Relaxed structures: amorphous Hf53Nb33Ti14 oxide

A learned potential made each cell by melting and quenching, and DFT then relaxed it at 0 K.

A cell of the glass, with its volume free (Hf17Nb10O69Ti5), relaxed in r2SCAN+rVV10:
101
Lattice="10.9798 0 0 0 10.9798 0 0 0 10.9798" pbc="T T T"
O 10.045 2.377 0.006
O 1.128 0.151 0.146
O 8.326 0.372 0.507
O 10.516 9.248 0.516
O 4.997 3.688 0.564
O 6.967 5.745 0.721
O 1.35 5.526 0.773
O 2.102 8.333 0.92
Ti 8.705 6.246 0.954
Ti 8.392 1.971 1.115
O 6.521 9.185 1.087
Hf 8.452 9.443 1.067
O 4.62 7.118 1.269
O 1.36 2.654 1.451
Nb 1.09 9.522 1.641
O 6.659 2.073 1.944
O 3.806 1.641 2.149
O 9.348 4.768 2.052
Nb 5.07 2.916 2.253
O 8.922 7.538 2.264
Hf 1.422 4.535 2.486
O 3.488 4.653 2.45
O 2.532 10.561 2.566
Nb 3.867 6.528 2.797
Nb 1.898 1.435 2.87
O 9.091 2.22 2.882
O 8.919 10.145 2.973
O 0.24 0.669 3.14
O 0.42 8.802 3.313
O 1.86 6.291 3.443
O 5.489 10.402 3.553
O 7.225 4.383 3.708
O 3.231 8.181 3.714
Nb 9.044 4.012 3.75
O 2.085 2.992 3.981
O 10.955 4.564 4.023
O 5.18 6.206 4.018
Hf 9.239 8.395 4.066
O 4.926 3.149 4.25
Hf 3.72 10.025 4.241
Hf 9.51 0.676 4.377
Ti 1.445 7.756 4.555
O 7.326 8.417 4.623
O 2.766 0.734 4.884
Ti 6.578 10.027 4.941
O 7.433 0.767 4.988
O 10.627 7.244 5.017
Hf 5.89 4.731 5.219
O 9.457 2.616 5.287
O 9.421 9.894 5.446
O 8.96 5.292 5.534
Hf 3.412 2.652 5.575
O 0.165 0.837 5.83
O 2.093 9.225 5.803
O 4.898 9.615 5.862
Hf 0.077 5.394 5.983
O 1.711 6.653 6.148
O 4.014 4.499 6.253
O 7.102 3.497 6.397
O 5.106 1.696 6.513
O 0.754 3.545 6.545
Ti 10.473 2.292 6.811
O 6.199 5.993 6.836
Hf 1.649 10.977 6.841
Nb 7.136 1.726 6.861
O 6.96 10.193 7.054
O 8.877 0.823 7.18
O 2.755 1.698 7.289
Hf 8.267 5.981 7.325
O 8.502 7.945 7.346
Nb 9.004 9.766 7.445
O 0.001 9.59 7.464
O 4.039 7.852 7.69
Hf 1.999 7.958 7.733
O 10.303 5.728 7.821
Hf 4.367 5.73 7.931
Nb 5.327 9.402 7.859
O 9.361 3.058 8.112
Hf 4.421 1.834 8.517
O 2.172 9.857 8.493
O 6.51 1.793 8.627
O 2.448 6.031 8.619
O 0.516 1.03 8.691
O 4.809 3.854 8.732
O 4.599 10.799 8.742
O 7.85 4.962 9.002
O 6.23 8.572 9.182
O 9.265 9.998 9.28
O 0.719 7.837 9.362
O 0.567 3.785 9.619
O 5.325 6.168 9.644
Hf 0.281 9.868 9.588
Nb 9.431 3.807 9.783
Hf 0.861 5.847 9.913
O 2.891 2.083 9.954
Hf 6.19 4.407 10.161
Nb 1.118 1.959 10.308
O 9.875 5.572 10.556
O 7.812 3.262 10.803
O 8.262 7.718 10.823
Hf 6.183 7.598 10.977

A cell of the glass, with its volume free (Hf17Nb10O67Ti4), relaxed in r2SCAN+rVV10:
98
Lattice="10.6499 0 0 0 10.6499 0 0 0 10.6499" pbc="T T T"
O 0.294 10.032 0.019
O 2.531 3.145 0.081
O 10.599 6.077 0.334
O 7.649 6.534 0.275
Nb 0.205 8.159 0.258
Hf 5.796 5.636 0.483
O 5.208 7.603 0.544
O 7.042 3.125 0.842
Ti 0.767 1.226 0.916
O 2.335 0.362 1.071
Hf 5.864 9.739 1.162
O 10.162 3.038 1.266
Hf 8.571 1.701 1.589
Ti 10.494 4.764 1.65
O 1.873 5.033 1.657
Nb 3.087 3.425 1.817
O 4.873 4.184 1.774
O 9.886 8.217 1.807
O 10.138 0.59 2.054
O 6.742 0.812 2.111
O 4.284 1.797 2.134
Hf 8.043 7.258 2.343
Ti 6.063 2.547 2.398
O 8.963 5.284 2.449
O 6.354 5.972 2.502
O 1.752 2.183 2.603
O 6.847 8.73 2.582
O 4.167 9.635 2.661
Nb 2.866 0.567 2.893
O 7.868 2.866 3.157
O 1.781 9.668 3.297
O 0.309 4.591 3.638
O 3.815 6.553 3.6
O 1.424 7.305 3.562
O 3.261 4.165 3.805
Nb 3.286 8.364 3.853
Hf 5.401 5.149 4.108
Nb 1.928 5.497 4.077
O 9.152 7.561 4.103
O 5.601 3.102 4.242
Hf 8.966 4.189 4.239
Hf 0.16 8.852 4.472
O 3.582 1.163 4.603
O 7.429 5.448 4.809
O 9.761 2.424 4.876
O 4.584 8.66 5.132
O 9.067 9.998 5.118
O 0.794 0.137 5.254
O 6.48 0.673 5.411
O 2.136 8.675 5.559
O 1.95 5.829 5.847
Nb 4.934 1.752 5.866
Hf 8.649 6.832 5.936
O 9.606 5.033 6.06
O 5.167 5.808 6.057
O 10.55 7.792 6.226
O 7.115 8.266 6.172
Nb 10.418 1.484 6.274
Nb 7.751 10.274 6.316
Hf 5.241 7.726 6.737
O 1.777 1.783 6.827
O 4.597 3.317 6.761
Hf 2.114 10.367 6.834
O 4.075 0.302 6.87
O 8.727 1.092 7.219
Ti 1.612 7.32 7.156
O 10.649 3.055 7.425
O 3.52 6.852 7.727
O 0.24 10.559 7.706
O 5.994 1.455 7.922
Hf 4.55 4.965 8.017
O 8.575 6.516 7.955
Hf 9.771 4.805 8.132
O 8.024 9.544 8.11
O 2.187 8.82 8.164
O 5.094 9.11 8.254
O 2.685 4.226 8.414
O 0.837 6.302 8.414
Nb 1.597 2.625 8.64
O 5.876 6.729 8.625
O 8.278 3.738 8.682
Nb 4.644 0.318 8.949
O 2.976 1.175 8.955
Hf 9.559 10.497 9.169
Hf 7.566 7.77 9.296
Hf 6.953 2.521 9.47
O 5.694 4.15 9.468
O 9.633 8.314 9.513
O 0.446 4.075 9.562
O 0.427 1.575 9.743
Hf 3.904 7.895 9.65
Hf 1.848 5.422 10.11
O 3.89 5.767 10.09
O 8.472 1.234 10.236
O 5.685 1.012 10.357
O 4.165 9.744 10.444
O 2.066 7.537 10.617
O 7.316 9.302 10.573

A cell of the glass, with its volume free (Hf16Nb10O67Ti5), relaxed in r2SCAN+rVV10:
98
Lattice="10.6301 0 0 0 10.6301 0 0 0 10.6301" pbc="T T T"
O 6.478 5.095 0.169
Hf 1.199 7.777 0.49
Hf 7.183 8.561 0.513
Nb 4.484 4.462 0.556
Nb 4.685 0.944 0.696
O 10.299 1.403 0.661
O 0.932 9.808 0.73
O 8.614 9.87 0.764
O 2.62 4.628 0.922
O 0.093 3.909 1.067
O 5.546 9.678 1.105
Ti 9.096 3.026 1.163
O 8.039 1.488 1.425
O 2.962 2.026 1.373
O 8.261 7.042 1.582
O 5.766 7.344 1.777
O 2.923 7.86 1.804
Nb 6.958 5.7 1.974
O 0.396 6.505 1.952
Hf 9.717 0.142 2.207
O 5.58 1.771 2.203
O 7.792 3.89 2.172
O 5.155 4.774 2.438
O 3.693 10.507 2.433
Hf 1.317 4.819 2.547
Nb 4.401 8.704 2.474
O 10.287 8.924 3.014
Nb 2.661 1.543 3.081
Hf 7.158 2.024 3.339
O 1.117 0.258 3.446
O 9.354 2.065 3.398
O 1.274 2.83 3.388
O 7.922 10.62 3.351
Hf 9.557 6.954 3.504
O 7.746 5.827 3.727
O 10.463 4.836 3.963
O 2.719 5.162 3.959
O 3.84 2.444 4.15
O 5.552 8.826 4.127
Nb 1.321 9.091 4.187
O 0.867 7.245 4.281
O 3.167 8.641 4.295
O 8.226 8.282 4.425
Hf 4.534 4.438 4.451
O 6.529 3.56 4.775
Hf 10.375 2.904 4.902
Nb 7.172 9.682 4.859
O 6.599 1.052 5.156
O 5.479 6.08 5.159
O 9.475 6.33 5.582
Hf 7.649 5.36 5.701
Hf 0.95 5.859 5.703
Hf 4.506 7.771 5.885
O 0.772 9.394 5.89
O 1.319 3.832 5.987
O 10.369 1.253 6.155
O 8.958 3.748 6.151
O 2.809 6.627 6.261
O 4.351 3.626 6.386
O 6.172 9.007 6.531
O 8.404 10.036 6.488
Hf 6.176 2.337 6.691
O 2.432 1.426 6.871
Ti 2.696 3.174 7.004
O 7.272 6.766 7.133
O 3.625 9.275 7.07
Nb 10.264 10.357 7.17
O 6.749 4.258 7.461
O 4.876 1.181 7.646
O 0.772 6.469 7.573
O 4.769 6.861 7.743
O 9.488 8.338 7.811
Nb 7.603 8.572 7.788
Nb 3.328 0.13 8.046
O 7.711 1.93 7.978
Ti 8.754 3.585 8.195
O 1.297 10.218 8.328
Hf 2.799 6.45 8.397
O 10.5 3.503 8.494
O 2.575 4.306 8.461
Hf 6.222 5.8 8.732
O 8.662 5.403 8.807
O 9.78 0.426 8.932
Ti 10.073 6.635 8.899
O 7.304 9.764 9.237
O 7.026 7.455 9.492
O 1.774 1.902 9.607
O 2.469 7.932 9.601
O 4.339 5.681 9.76
O 3.583 0.042 9.942
O 0.958 5.87 9.901
Ti 0.8 0.43 10.011
Hf 8.061 0.939 10.002
Hf 1.215 3.799 9.959
O 8.473 3.041 10.096
O 6.119 1.093 10.231
O 10 7.794 10.231
O 4.546 2.89 10.368

A cell of the glass, with its volume free (Hf16Nb12O70Ti4), relaxed in r2SCAN+rVV10:
102
Lattice="10.9783 0 0 0 10.9783 0 0 0 10.9783" pbc="T T T"
Nb 6.099 2.325 0.011
O 1.319 10.51 0.068
O 7.868 2.851 0.19
O 4.714 3.572 0.202
Hf 4.172 8.296 0.215
O 0.885 5.782 0.39
O 6.005 9.464 0.436
O 0.355 1.849 0.528
O 3.224 1.453 0.634
O 3.648 6.309 0.673
Ti 9.938 6.387 0.659
Hf 0.599 3.804 0.944
O 9.66 4.586 0.887
O 8.512 7.627 1.087
O 9.966 9.893 1.396
O 5.693 1.273 1.599
Nb 0.281 0.365 1.695
O 2.557 3.87 1.877
O 4.281 8.824 2.181
Nb 3.644 2.199 2.342
Nb 4.025 5.282 2.302
Hf 5.754 10.272 2.317
O 10.578 6.882 2.378
O 1.357 10.023 2.642
O 7.546 9.652 2.726
O 1.716 1.563 2.796
O 4.851 3.627 2.847
O 5.421 6.485 2.825
O 10.012 1.164 2.87
Hf 9.128 8.49 2.855
O 0.146 3.959 2.996
O 3.985 0.39 3.236
O 3.066 6.208 3.594
Nb 4.427 7.698 4.041
Hf 10.676 5.744 4.07
Nb 2.43 10.547 4.09
O 9.962 9.652 4.311
Hf 0.998 2.691 4.447
O 9.144 7.25 4.432
O 5.479 9.49 4.36
O 3.109 2.558 4.526
O 2.821 8.784 4.486
Hf 9.431 0.576 4.695
O 7.46 0.416 4.91
O 0.741 0.457 4.857
O 9.154 4.861 5.041
O 1.255 4.657 5.117
O 10.089 2.395 5.434
O 5.115 7.247 5.62
O 0.33 6.867 5.676
Nb 6.422 10.174 5.925
O 2.842 0.019 6.027
Hf 9.799 8.432 5.983
O 7.795 8.97 6.147
O 7.45 2.933 6.173
Hf 3.546 1.961 6.367
O 5.292 0.889 6.47
Nb 9.061 3.759 6.453
O 1.477 2.168 6.585
Nb 1.601 5.799 6.733
O 9.802 10.875 6.68
O 3.062 6.88 6.834
Hf 0.949 0.107 6.956
O 0.543 9.017 6.998
O 4.799 3.244 7.286
O 10.934 4.217 7.328
O 5.339 9.23 7.45
O 2.483 4.232 7.547
O 9.444 7.298 7.64
Hf 6.474 2.117 7.731
O 6.345 6.416 7.696
Ti 4.8 7.377 7.679
O 7.262 0.075 7.758
O 8.508 4.78 8.049
O 0.145 1.362 8.51
O 8.524 2.381 8.54
Nb 1.002 3.128 8.455
Hf 9.132 0.468 8.566
O 1.122 6.488 8.575
Nb 7.994 6.66 8.555
O 1.947 10.284 8.564
O 2.887 1.921 8.76
Hf 0.765 8.58 8.988
Hf 4.096 3.88 9.104
O 3.878 5.822 9.077
O 6.218 3.535 9.253
O 7.629 8.419 9.321
O 10.217 9.907 9.301
Hf 6.123 9.941 9.364
O 5.127 7.972 9.479
O 5.688 1.092 9.571
O 10.576 3.647 9.799
Ti 8.768 3.929 9.92
O 2.088 4.015 10.016
Nb 2.631 0.381 10.087
Ti 2.235 6.094 10.135
O 8.362 5.805 10.229
O 2.343 7.996 10.232
O 4.029 10.168 10.17
O 7.981 10.863 10.19
O 10.386 7.698 10.331
Hf 8.945 9.164 10.763

A cell of the glass, with its volume free (Hf17Nb10O67Ti4), relaxed in r2SCAN+rVV10:
98
Lattice="10.7576 0 0 0 10.7576 0 0 0 10.7576" pbc="T T T"
O 9.275 8.646 0.264
O 5.171 6.35 0.37
O 9.953 0.674 0.499
Nb 0.236 4.863 0.643
O 4.792 1.649 0.724
O 7.351 1.711 0.692
Hf 6.366 3.47 0.69
O 10.198 3.062 0.842
O 6.276 9.083 0.81
O 2.052 5.106 1.015
Nb 3.127 0.823 1.122
Hf 10.681 9.776 1.285
Nb 3.885 5.459 1.392
Hf 6.137 0.26 1.543
O 3.364 7.588 1.463
Hf 7.999 8.393 1.755
O 7.909 6.481 1.889
Hf 9.019 1.828 2.073
O 1.802 10.091 2.067
O 7.893 3.659 2.17
O 5.285 4.248 2.235
O 4.271 10.253 2.234
O 8.029 10.597 2.215
O 10.211 5.295 2.276
O 2.395 1.83 2.51
O 9.779 8.755 2.818
O 10.365 0.492 3.003
Ti 8.481 5.202 2.985
Ti 3.218 8.787 2.978
O 5.868 1.391 3.166
O 3.603 5.422 3.368
O 9.938 2.896 3.809
O 7.349 8.781 3.809
Hf 1.427 0.681 3.875
O 1.837 7.514 3.948
O 4.536 8.081 3.908
O 6.776 5.95 4.006
Hf 8.916 10.08 4.229
O 8.149 1.226 4.311
Hf 5.381 4.571 4.28
O 2.442 9.827 4.548
O 7.155 3.517 4.785
O 9.108 5.194 4.824
Nb 6.265 1.667 4.935
Ti 2.869 6.242 4.882
Hf 6.213 7.623 4.949
O 4.718 2.934 5.28
O 0.071 10.173 5.297
O 2.134 1.758 5.358
Nb 9.12 2.963 5.428
O 10.437 7.509 5.535
Nb 1.231 8.552 5.607
O 1.873 5.086 5.707
O 4.699 6.01 5.659
O 5.088 0.475 5.751
O 8.343 9.937 6.205
O 9.91 1.511 6.325
O 7.845 7.261 6.335
O 2.745 7.607 6.345
Nb 9.364 6.073 6.459
Nb 3.574 1.52 6.556
O 10.252 4.077 6.637
O 7.395 1.997 6.685
O 5.585 8.451 6.682
Ti 10.145 10.586 7.14
O 3.044 10.757 7.427
Hf 1.277 4.582 7.632
O 0.802 9.016 7.559
O 2.653 2.996 7.693
O 8.163 5.034 7.741
Hf 4.292 7.085 7.657
O 0.009 6.337 7.837
Hf 7.352 8.924 7.795
O 4.939 2.084 7.893
O 5.476 5.384 8.145
O 2.994 5.489 8.308
O 0.519 0.614 8.416
Nb 7.025 1.7 8.471
O 9.245 9.597 8.463
O 6.658 10.637 8.697
Hf 4.275 3.843 8.751
O 8.318 7.368 8.894
O 8.807 1.922 8.988
O 3.31 8.214 9.003
Nb 7.145 5.836 9.06
O 5.895 7.689 9.051
Hf 2.17 10.078 9.089
Hf 10.302 7.968 9.251
O 6.29 3.239 9.413
O 0.609 3.839 9.482
Hf 10.653 1.945 9.834
O 0.895 9.067 10.325
O 10.487 6.315 10.449
O 1.869 1.105 10.455
O 3.684 10.126 10.502
O 7.532 4.99 10.617
Hf 4.609 8.285 10.641
O 4.21 4.054 10.735

A cell of the glass, with its volume free (Hf17Nb10O67Ti4), relaxed in r2SCAN+rVV10:
98
Lattice="10.8008 0 0 0 10.8008 0 0 0 10.8008" pbc="T T T"
O 0.325 6.693 0.066
Nb 5.107 7.05 0.118
O 3.402 7.613 0.078
O 4.427 5.256 0.152
O 6.849 3.684 0.278
Hf 2.254 5.828 0.301
O 0.587 1.243 0.421
Hf 4.84 3.167 0.55
Nb 9.935 10.74 0.535
O 7.988 9.643 0.678
O 4.439 1.227 1.099
O 2.602 3.783 1.117
O 10.676 9.187 1.073
O 8.595 6.874 1.183
Hf 8.335 4.766 1.307
O 5.983 7.691 1.644
Nb 3.156 10.696 1.744
Ti 7.72 8.387 1.911
Hf 10.567 7.269 2.025
O 9.134 0.574 2.147
O 1.813 6.828 2.059
O 10.161 5.231 2.267
O 6.832 5.227 2.445
O 4.264 9.444 2.366
O 8.826 3.17 2.645
O 4.869 3.323 2.611
O 1.57 10.317 2.686
Hf 2.745 3.493 3.146
O 9.282 8.413 3.113
O 6.741 1.548 3.245
O 0.826 2.421 3.157
O 3.712 5.502 3.234
O 3.146 1.388 3.403
O 7.144 9.197 3.545
Nb 8.485 1.478 3.651
Ti 5.594 5.139 3.71
Hf 10.397 3.944 3.812
O 1.421 4.752 3.932
Nb 2.289 6.636 3.974
Hf 5.221 8.721 4.046
Hf 5.015 1.804 4.237
O 0.431 7.202 4.164
O 10.102 0.058 4.349
Hf 1.252 0.705 4.252
O 5.797 6.769 4.33
O 3.307 8.034 4.558
Ti 8.869 9.479 4.601
O 5.039 10.679 4.738
O 3.855 3.442 4.961
O 6.418 4.12 5.125
O 9.137 2.669 5.162
O 9.595 5.219 5.218
O 7.79 0.155 5.265
O 0.884 2.287 5.707
O 2.249 10.521 5.735
O 1.925 6.044 5.937
O 9.52 8.528 6.014
O 5.725 8.784 6.027
O 5.476 1.85 6.232
Hf 10.638 6.706 6.189
Hf 8.013 4.376 6.343
Hf 6.21 10.736 6.583
Hf 4.856 3.747 6.749
O 4.857 5.857 6.82
O 7.764 6.263 6.855
O 1.181 8.204 6.933
Nb 10.397 2.074 6.993
O 9.983 0.319 7.054
Nb 2.726 9.591 7.276
Hf 6.223 7.382 7.351
Nb 2.974 6.127 7.496
O 0.002 5.119 7.581
O 8.943 3.122 7.73
O 3.779 7.938 7.686
O 6.571 3.902 7.84
O 3.26 4.256 7.829
Hf 10.469 9.306 7.85
O 7.231 9.197 7.898
O 4.232 10.68 7.944
O 7.15 0.96 8.134
O 9.936 7.356 8.341
O 1.443 10.161 8.455
O 0.685 2.198 8.556
O 2.023 6.269 9.091
Hf 7.473 2.713 9.304
Nb 10.4 5.767 9.303
O 6.072 7.129 9.362
O 9.596 9.896 9.542
Hf 7.512 10.327 9.524
O 5.6 1.996 9.785
Ti 4.408 0.435 9.863
O 3.225 2.29 9.889
O 8.966 4.776 10.029
Nb 1.463 2.578 10.2
O 0.874 4.36 10.225
O 5.628 10 10.203
O 8.525 1.264 10.32
O 2.936 10.409 10.697
